Relaxed structures: amorphous As50Ge20Se30

A learned potential made each cell by melting and quenching, and DFT then relaxed it at 0 K.

A cell of the glass, with its volume free (As50Ge20Se30), relaxed in r2SCAN+rVV10:
100
Lattice="13.8586 0 0 0 13.8586 0 0 0 13.8586" pbc="T T T"
As 13.632 1.899 0.09
Se 3.982 2.049 0.245
Se 3.687 6.778 0.237
Ge 0.467 4.253 0.251
As 0.102 7.75 0.423
As 12.769 11.858 0.413
As 10.267 0.226 0.517
Se 10.45 6.547 0.488
As 11.098 9.973 0.67
As 1.917 9.374 0.793
Ge 6.911 11.196 0.776
As 11.447 2.251 1.284
Ge 2.165 12.742 1.302
Ge 2.589 5.055 1.468
As 6.688 6.488 1.527
Ge 4.442 13.792 1.487
As 6.481 4.052 1.943
As 1.192 1.171 1.982
As 0.396 10.734 2.139
As 8.352 0.318 2.173
Se 13.049 4.821 2.227
Se 5.248 10.294 2.234
Ge 8.986 6.503 2.331
As 12.59 8.733 2.253
As 8.655 11.749 2.487
As 4.219 3.723 2.921
As 1.002 6.194 3.016
Ge 12.825 0.987 3.096
Se 9.342 8.586 3.419
As 5.587 7.247 3.599
Se 9.185 4.567 3.819
Ge 6.538 11.626 3.804
As 5.378 13.841 3.882
Se 12.384 12.62 4.015
As 9.586 1.061 4.229
As 1.761 4.472 4.608
As 5.081 5.179 4.799
Ge 7.506 8.164 4.874
Se 12.593 2.174 5.256
As 1.706 13.676 5.403
Se 12.226 6.322 5.468
As 3.007 6.331 5.607
As 3.95 12.605 5.594
Se 7.639 1.24 5.699
As 10.734 13.257 5.717
Ge 13.517 4.323 5.771
Ge 10.041 5.457 5.822
As 6.259 10.104 5.81
As 10.039 10.831 6.052
As 13.481 10.419 6.487
Se 2.341 1.813 6.596
Se 8.679 7.213 6.76
Ge 0.555 12.559 7.322
Se 4.804 0.128 7.411
As 7.954 10.887 7.406
Se 10.183 3.749 7.466
Ge 7.906 2.921 7.633
As 6.464 5.199 7.733
As 0.958 8.726 7.742
As 4.372 3.837 7.782
Se 5.22 7.372 7.847
As 8.812 0.583 7.942
As 12.666 0.4 8.042
As 11.557 10.719 8.03
Se 0.07 4.31 8.149
As 3.205 6.011 8.05
Ge 0.664 2.008 8.3
Ge 6.844 12.999 8.261
As 11.448 8.272 8.543
As 2.881 10.084 8.746
As 7.88 9.198 9.273
Se 1.868 12.19 9.267
Se 13.54 8.373 9.745
As 4.778 3.102 10.124
As 6.864 4.567 10.186
Se 1.664 1.608 10.416
Se 6.024 12.518 10.426
As 12.429 13.436 10.413
Se 9.795 6.15 10.574
As 10.063 8.519 10.586
As 9.959 13.854 10.591
As 12.135 3.678 10.906
Se 3.051 9.219 10.992
Ge 7.618 10.877 11.045
Se 6.093 6.617 11.177
Se 3.117 4.415 11.266
Ge 13.365 1.607 11.445
Se 9.66 11.835 11.87
Se 13.55 5.261 12.063
As 13.216 10.849 12.063
As 9.112 1.424 12.461
Ge 1.717 10.551 12.496
Ge 4.808 5.271 12.648
As 12.24 8.723 12.698
Se 2.327 12.845 12.714
As 10.519 3.404 12.753
Ge 8.858 5.393 12.796
Se 7.076 9.522 12.934
As 6.019 3.26 13.51
Se 6.106 13.217 13.707

A cell of the glass, with its volume free (As50Ge20Se30), relaxed in r2SCAN+rVV10:
100
Lattice="13.8622 0 0 0 13.8622 0 0 0 13.8622" pbc="T T T"
As 8.848 11.915 0.062
As 7.392 0.675 0.402
As 5.801 4.933 0.366
Se 12.573 12.02 0.489
Ge 0.965 2.309 0.718
As 10.735 13.564 0.718
As 12.393 2.727 1.056
As 3.978 3.577 1.298
As 12.388 5.241 1.515
As 8.69 2.417 1.683
As 7.346 10.961 1.789
Se 1.192 9.438 1.915
As 5.986 13.075 1.874
As 5.364 6.807 1.957
Ge 3.225 11.001 2.054
Ge 7.124 4.183 2.303
Se 11.438 8.436 2.435
Se 0.559 6.023 2.472
Ge 13.759 11.338 2.489
Se 7.667 6.481 2.704
Se 1.574 2.322 3.032
Se 1.694 12.776 2.953
As 3.794 5.215 3.218
Ge 10.403 13.587 3.191
Ge 13.066 2.188 3.373
As 10.81 4.874 3.382
Ge 11.924 10.319 3.809
As 8.737 1.421 3.926
Se 9.781 11.454 3.983
As 6.77 13.784 4.102
Se 4.843 1.478 4.159
Ge 5.574 3.8 4.214
Se 12.538 13.843 4.211
As 10.535 7.174 4.292
Se 4.525 10.739 4.324
Ge 0.554 6.581 4.839
Se 2.245 8.237 4.95
As 11.79 3.397 5.075
As 3.406 12.447 5.549
As 1.602 4.479 5.703
Se 5.617 7.102 5.668
As 12.292 7.258 6.03
Se 8.112 9.306 5.995
As 12.415 9.724 6.146
Se 1.526 11.154 6.434
Ge 5.493 4.817 6.507
Se 9.217 5.583 6.808
As 1.582 0.956 6.941
Ge 5.754 1.054 6.932
As 13.313 4.214 6.9
Ge 3.535 7.469 6.859
Ge 10.094 10.182 7.046
As 5.225 12.443 7.353
Se 9.521 12.525 7.351
As 3.169 5.096 7.555
Ge 8.396 7.663 7.65
As 13.511 1.996 8.019
Ge 7.562 4.381 8.027
As 8.975 2.336 8.219
Ge 1.095 12.707 8.155
As 3.505 1.544 8.367
As 3.14 9.297 8.647
Se 12.708 12.307 8.775
Se 10.139 8.673 8.917
Se 6.477 7.404 9.075
As 7.199 0.979 9.21
As 0.968 8.276 9.216
As 0.856 3.696 9.406
Ge 8.38 12.678 9.451
As 4.423 13.415 9.482
Se 11.386 5.074 10.229
As 7.426 5.527 10.226
Ge 10.165 3.024 10.317
As 7.198 10.764 10.27
As 2.34 12.41 10.262
Se 5.392 4.161 10.449
As 2.716 2.493 10.504
As 1.718 6.384 10.634
As 4.273 9.155 10.869
Se 11.975 1.684 11.1
As 10.726 10.963 11.097
As 13.064 11.871 11.14
Ge 0.458 9.708 11.176
Se 9.946 13.254 11.193
As 1.238 0.61 11.252
Ge 6.712 2.338 11.26
As 13.143 3.817 11.349
As 3.891 6.9 11.69
Se 8.698 3.192 12.21
As 6.746 11.938 12.238
Se 12.846 8.325 12.419
As 2.552 10.041 12.474
As 0.591 6.651 12.88
Se 8.172 8.608 13.031
Se 5.446 1.523 13.087
As 10.174 9.939 13.415
Se 1.856 0.28 13.565
Se 2.24 4.09 13.571
As 6.229 9.951 13.627
As 2.644 7.881 13.7

A cell of the glass, with its volume free (As50Ge20Se30), relaxed in r2SCAN+rVV10:
100
Lattice="13.9751 0 0 0 13.9751 0 0 0 13.9751" pbc="T T T"
As 9.078 11.538 0.122
As 9.336 2.409 0.219
As 9.099 7.685 0.223
As 1.885 11.709 0.422
As 2.563 5.341 0.911
As 12.12 0.708 0.951
As 12.728 3.126 1.273
As 1.843 9.501 1.448
As 5.806 9.338 1.579
As 1.969 3.143 1.848
As 8.033 3.808 1.836
As 13.388 9.451 2.194
As 1.981 13.295 2.32
Se 4.212 2.623 2.444
Se 13.485 13.291 2.364
As 9.342 8.48 2.541
As 9.276 11.014 2.511
Se 5.594 13.133 2.705
Se 9.766 5.13 2.831
As 13.941 7.139 2.755
As 7.035 7.551 2.751
Ge 6.829 11.134 2.965
As 8.088 1.727 3.13
Ge 11.42 3.462 3.353
As 3.106 9.766 3.502
As 10.378 1.366 4.135
Ge 1.42 4.174 4.108
As 12.098 6.861 4.31
Ge 1.773 7.753 4.371
Se 12.943 10.334 4.418
As 2.157 11.928 4.399
Ge 3.799 1.561 4.588
Se 3.15 5.795 4.584
Ge 4.385 13.071 4.861
As 12.972 4.633 4.975
Ge 6.928 8.306 5.057
Ge 7.214 2.263 5.339
Se 6.585 10.633 5.278
Se 1.658 2.189 5.403
Se 12.787 0.777 5.915
Se 5.088 3.066 5.933
Se 9.043 7.633 5.867
Se 7.694 0.061 6.1
As 12.709 8.574 6.06
Se 5.301 7.257 6.422
Se 8.557 3.809 6.469
As 10.289 2.025 6.585
Se 0.971 7.913 6.59
Se 10.237 11.678 6.692
Ge 11.938 3.788 7.216
Ge 12.104 12.975 7.227
Ge 5.505 13.773 7.167
Se 13.973 11.51 7.501
As 8.733 8.053 8.203
Se 11.26 5.871 8.293
Se 2.336 0.002 8.424
As 6.174 8.254 8.426
Se 13.611 2.777 8.595
Se 6.141 11.898 8.696
Ge 9.336 12.786 8.815
As 8.889 5.656 8.918
As 5.781 1.728 9.213
As 3.309 1.947 9.471
Se 11.673 13.537 9.491
Se 5.552 6.199 9.598
As 0.772 9.047 9.765
As 3.116 9.835 9.773
Ge 13.309 11.149 9.772
Ge 2.631 12.23 10.099
Se 9.914 2.619 10.311
Se 9.161 10.664 10.321
Ge 6.154 13.575 10.413
As 13.236 4.237 10.501
As 6.217 3.289 11.15
Ge 11.311 10.253 11.069
Se 8.975 6.296 11.317
Se 0.657 12.351 11.367
As 11.977 7.885 11.479
As 6.338 9.421 11.526
Ge 6.669 6.923 11.558
Ge 4.198 13.014 11.744
Ge 11.788 2.746 11.787
As 3.172 1.233 11.894
As 1.188 3.704 11.922
Se 1.545 6.79 11.87
Se 7.962 13.776 11.942
Ge 8.251 2.2 11.96
As 0.262 8.781 12.122
As 3.897 9.396 12.197
As 12.831 0.566 12.523
As 3.918 4.84 12.836
As 4.887 2.567 13.11
As 0.997 1.596 13.231
As 0.489 5.426 13.534
As 11.349 10.829 13.524
Se 5.983 5.873 13.609
As 4.252 11.462 13.615
As 11.04 4.104 13.699
As 7.569 9.568 13.703
As 11.397 8.337 13.835

A cell of the glass, with its volume free (As50Ge20Se30), relaxed in r2SCAN+rVV10:
100
Lattice="14.0586 0 0 0 14.0586 0 0 0 14.0586" pbc="T T T"
Se 13.105 10.332 0.132
Se 1.337 4.352 0.25
As 3.762 1.715 0.421
Ge 10.355 6.658 0.414
As 3.779 13.323 0.627
As 12.366 13.663 0.802
Ge 9.553 3.283 0.863
As 4.947 5.463 0.884
As 7.679 8.462 0.925
Se 12.516 6.571 1.421
Ge 7.767 13.072 1.47
Se 12.984 1.715 1.682
Se 5.869 1.768 1.702
As 7.598 4.68 1.929
Se 4.504 9.99 1.917
Se 1.48 7.766 1.988
Ge 10.274 12.972 1.996
As 8.836 6.733 2.284
Se 2.295 1.884 2.438
Ge 13.207 10.464 2.552
Ge 11.02 2.608 2.774
As 4.213 6.43 3.086
Ge 2.502 9.617 3.115
Ge 12.399 8.218 3.213
Se 1.165 11.573 3.182
Se 10.217 9.277 3.265
Ge 4.354 2.142 3.477
Se 7.549 11.434 3.513
Se 9.809 0.691 3.58
As 6.269 7.727 3.704
As 11.28 11.433 3.718
As 5.225 11.488 3.769
As 12.667 4.118 4.101
As 4.923 4.382 4.277
As 7.381 4.207 4.434
As 10.883 5.636 4.953
Ge 5.278 9.47 5.193
As 4.793 0.562 5.251
As 0.423 5.773 5.377
Se 2.902 8.969 5.39
As 7.35 6.461 5.51
As 12.619 7.33 5.529
As 12.753 2.372 5.843
Se 2.544 0.571 6.104
As 10.337 2.575 6.375
As 3.778 4.763 6.37
Se 13.749 11.199 6.745
As 6.276 1.838 6.807
As 10.334 9.551 6.887
As 5.309 12.271 6.855
As 8.583 13.197 6.942
As 14.047 4.077 7.138
As 5.44 6.475 7.087
As 10.252 4.837 7.199
As 5.952 9.983 7.558
Ge 8.32 10.849 7.722
Ge 3.101 12.919 7.74
As 4.599 3.126 8.093
As 1.556 11.006 8.298
As 6.59 13.868 8.281
As 12.025 10.738 8.379
Se 0.591 7.546 8.507
As 12.303 4.894 8.63
Se 10.194 7.85 8.6
As 10.418 13.466 8.569
Ge 10.315 1.823 8.693
As 6.3 4.851 8.759
Ge 12.469 8.437 9.135
As 3.575 0.082 9.796
Se 12.222 2.764 9.778
Se 8.374 2.604 9.899
As 1.126 0.28 10.079
Se 8.124 10.834 10.139
As 0.364 11.992 10.247
Se 1.652 4.572 10.507
As 5.118 6.098 10.573
As 1.718 7.116 10.56
Ge 9.194 12.902 10.604
As 4.287 11.988 10.77
Se 12.141 8.128 11.48
Ge 8.15 0.921 11.59
As 3.763 4.347 11.734
Ge 2.153 11.614 11.891
Se 5.828 1.166 12.049
Se 6.929 5.824 12.137
Se 10.908 12.353 12.144
As 14.028 6.989 12.332
Se 0.986 0.926 12.391
Ge 13.822 4.347 12.458
As 11.405 0.573 12.843
Se 2.711 9.467 12.768
Ge 5.307 12.962 12.784
Se 10.378 4.687 13.152
Se 9.47 8.551 13.335
As 2.915 5.944 13.467
Se 7.117 11.63 13.465
As 5.853 7.375 13.636
As 9.146 1.045 13.811
As 1.499 13.037 13.795
Ge 0.765 8.733 13.953

A cell of the glass, with its volume free (As50Ge20Se30), relaxed in r2SCAN+rVV10:
100
Lattice="13.7874 0 0 0 13.7874 0 0 0 13.7874" pbc="T T T"
Ge 9.319 7.693 0.143
Se 11.169 6.194 0.231
Se 10.259 2.388 0.63
Se 2.578 6.52 0.556
As 7.253 6.481 0.781
As 1.731 10.028 1.012
Se 3.283 1.042 1.223
Ge 7.995 3.283 1.216
As 13.35 11.184 1.298
As 7.708 10.952 1.407
As 5.463 9.912 1.521
Se 13.745 3.962 1.745
As 0.86 7.777 1.671
Se 7.03 0.906 1.871
As 2.323 4.489 1.882
As 9.276 9.2 2.081
Se 10.643 13.204 2.486
Se 5.281 4.254 2.715
Ge 4.955 1.842 2.758
As 7.777 7.437 3.043
Se 5.66 8.459 3.406
As 12.709 10.003 3.383
As 2.508 10.254 3.39
Se 8.97 4.024 3.45
As 3.937 12.273 3.481
As 7.541 11.839 3.727
Ge 8.69 0.367 3.845
As 0.637 13.502 3.764
Se 11.944 6.246 3.947
Ge 13.166 4.187 4.056
Ge 11.017 11.619 4.184
As 3.257 2.09 4.511
Ge 6.896 4.257 4.503
As 0.613 11.173 4.706
Se 11.684 2.485 4.808
As 2.627 6.113 4.765
As 9.036 10.236 4.832
As 5.375 11.149 5.226
As 2.669 13.567 5.177
Ge 13.079 0.659 5.621
As 1.165 4.338 5.721
As 1.774 8.182 5.799
Se 6.386 6.13 5.892
Se 6.633 2.422 5.99
Ge 11.922 6.529 6.275
Se 11.517 12.735 6.255
Ge 4.195 5.286 6.48
As 3.981 9.129 6.543
Ge 7.798 13.213 6.634
As 4.347 2.747 6.654
Se 11.921 8.891 6.708
Se 5.309 13.042 6.728
Se 8.332 10.812 7.03
Se 9.885 5.771 7.259
As 13.588 5.253 7.557
As 0.238 1.84 7.694
Se 10.058 1.78 7.783
Ge 1.343 7.136 7.978
Se 2.94 10.568 8.098
Se 1.664 0.058 8.58
Ge 0.044 11.852 8.641
Se 3.399 6.036 8.66
Se 7.516 7.829 8.678
Ge 8.668 0.195 8.954
As 11.398 8.78 9.034
Ge 11.988 1.658 9.125
As 10.895 6.266 9.371
As 5.26 3.6 9.623
As 6.223 11.558 9.57
Se 10.092 12.133 9.593
As 7.767 3.343 9.83
Ge 13.739 8.341 9.794
As 5.89 9.066 9.899
As 12.127 13.183 10.192
As 3.002 9.642 10.38
As 1.202 3.576 10.496
Ge 8.706 6.774 10.48
As 3.974 11.949 10.584
Ge 2.218 1.466 10.732
As 11.377 3.326 10.796
Se 0.711 10.482 10.776
As 4.702 1.539 10.918
As 7.933 1.232 11.14
As 5.267 5.105 11.616
Se 0.235 6.861 11.63
As 7.78 4.876 11.806
As 9.328 8.776 11.758
As 7.032 9.441 12.048
As 7.105 11.934 11.976
Ge 10.136 1.698 12.147
As 13.334 3.379 12.253
Se 1.402 13.661 12.332
As 11.557 13.511 12.551
Se 4.901 12.26 12.838
As 5.065 3.004 12.976
As 13.413 1.108 13.425
Se 12.032 9.979 13.434
Ge 12.952 7.768 13.607
As 5.654 8.113 13.624
As 2.686 2.965 13.688

A cell of the glass, with its volume free (As50Ge20Se30), relaxed in r2SCAN+rVV10:
100
Lattice="13.8856 0 0 0 13.8856 0 0 0 13.8856" pbc="T T T"
As 10.112 1.275 0.094
Ge 1.659 7.111 0.131
As 10.747 7.918 0.109
Se 7.196 9.353 0.599
Ge 1.166 13.365 0.647
As 0.649 9.162 1.123
As 3.292 12.192 1.169
Ge 8.595 7.569 1.304
As 8.714 11.035 1.346
As 9.997 3.425 1.39
Se 7.24 5.625 1.355
As 11.054 9.949 1.418
Se 2.439 5.603 1.835
As 12.244 3.368 2.578
As 2.162 10.539 2.601
Se 0.153 0.23 2.702
Se 12.021 5.786 2.823
Se 4.182 9.282 2.786
Se 5.852 0.978 2.861
Ge 3.767 13.68 3.122
As 2.077 1.614 3.193
Se 9.213 8.2 3.535
Se 7.795 11.222 3.524
As 8.784 13.42 3.502
As 9.019 2.62 3.584
As 1.351 6.729 3.687
Se 11.115 12.909 3.99
As 8.178 4.832 4.27
Ge 10.225 6.211 4.377
As 5.323 6.34 4.437
Ge 3.363 7.872 4.509
Se 4.201 4.214 4.701
As 11.145 2.966 4.77
As 6.458 1.599 5.13
Se 3.94 12.375 5.128
Ge 2.014 4.986 5.314
As 11.817 0.722 5.531
As 1.369 1.181 5.532
Se 0.3 3.336 5.734
As 12.88 8.113 5.724
As 7.858 13.52 5.766
Se 13.859 11.902 6.092
As 7.162 8.785 6.234
Se 2.505 9.384 6.169
Ge 4.809 0.29 6.403
As 10.065 10.802 6.451
As 8.158 5.178 6.712
As 10.921 6.891 6.703
As 6.073 6.602 6.777
Ge 12.401 10.206 6.876
Ge 9.803 0.532 6.966
Se 3.121 1.843 7.036
Ge 0.975 7.861 7.203
Se 2.277 5.905 7.495
As 9.293 8.702 7.615
As 5.547 10.154 7.607
As 7.218 3.178 7.833
Se 10.361 12.426 8.269
Ge 0.387 12.272 8.436
As 9.556 2.52 8.477
Se 5.797 13.796 8.565
Se 2.754 12.052 8.746
As 7.039 11.689 8.892
Se 13.643 0.55 9.109
As 4.658 8.519 9.212
As 12.837 10.408 9.342
As 6.527 4.887 9.534
As 0.666 8.687 9.534
Ge 1.993 1.5 9.804
Se 4.312 3.854 9.774
Se 13.435 4.762 9.805
Ge 2.765 9.966 9.878
As 11.066 7.679 10.101
As 9.21 1.047 10.444
Se 8.032 7.832 10.891
Ge 13.131 6.801 10.959
As 5.98 11.543 11.121
Ge 0.946 3.336 11.18
Ge 5.993 9.051 11.224
As 7.049 1.635 11.437
Ge 7.494 4.056 11.617
Se 2.678 0.119 11.738
Se 9.823 4.57 11.718
As 10.774 2.369 11.834
Ge 3.124 4.561 11.769
As 9.959 8.952 11.825
As 10.018 11.64 11.81
As 2.93 7.035 11.9
Se 2.78 10.406 12.249
As 0.443 10.018 12.711
As 13.587 12.35 12.766
As 7.793 12.117 12.861
Ge 6.135 5.51 13.124
As 4.948 7.718 13.056
Se 13.852 2.439 13.217
Se 13.483 6.151 13.219
As 7.698 0.687 13.591
As 2.144 1.517 13.632
Se 4.431 3.882 13.674
As 11.371 11.995 13.858
